Relaxed surfaces of AlGaS3 (R-3m)

Miller indices refer to the conventional cell with roughly a = 3.5 Å, c = 53.3 Å. A slab's termination, or an adsorbate's site, needn't be the most stable one. Unless it was free, the lattice is the bulk crystal's, which may come from another functional.

A (0001) slab (2 Al, 2 Ga and 6 S atoms), relaxed in r2SCAN+rVV10:
10
Lattice="3.5367 0 0 -1.7683 3.0629 0 0 0 28.6039" pbc="T T F"
S 0 0 6.821
Al 0 2.042 7.931
S 1.768 1.021 9.432
Ga 1.768 1.021 11.621
S 0 0 12.686
S 1.768 1.021 15.918
Ga 0 0 16.983
S 0 0 19.172
Al 0 2.042 20.673
S 1.768 1.021 21.783

A (0001) slab (4 Al, 4 Ga and 12 S atoms), relaxed in r2SCAN+rVV10 with the first 10 atoms held:
20
Lattice="3.5367 0 0 -1.7683 3.0629 0 0 0 46.3272" pbc="T T F"
S 1.768 1.021 15.826
Ga 0 0 16.879
S 0 0 19.059
Al 0 2.042 20.539
S 1.768 1.021 21.634
S 0 2.042 24.693
Al 1.768 1.021 25.788
S 0 0 27.268
Ga 0 0 29.448
S 0 2.042 30.502
S 0 0 6.751
Al 0 2.042 7.861
S 1.768 1.021 9.361
Ga 1.768 1.021 11.548
S 0 0 12.612
S 0 0 33.716
Ga 0 2.042 34.779
S 0 2.042 36.966
Al 1.768 1.021 38.466
S 0 0 39.576
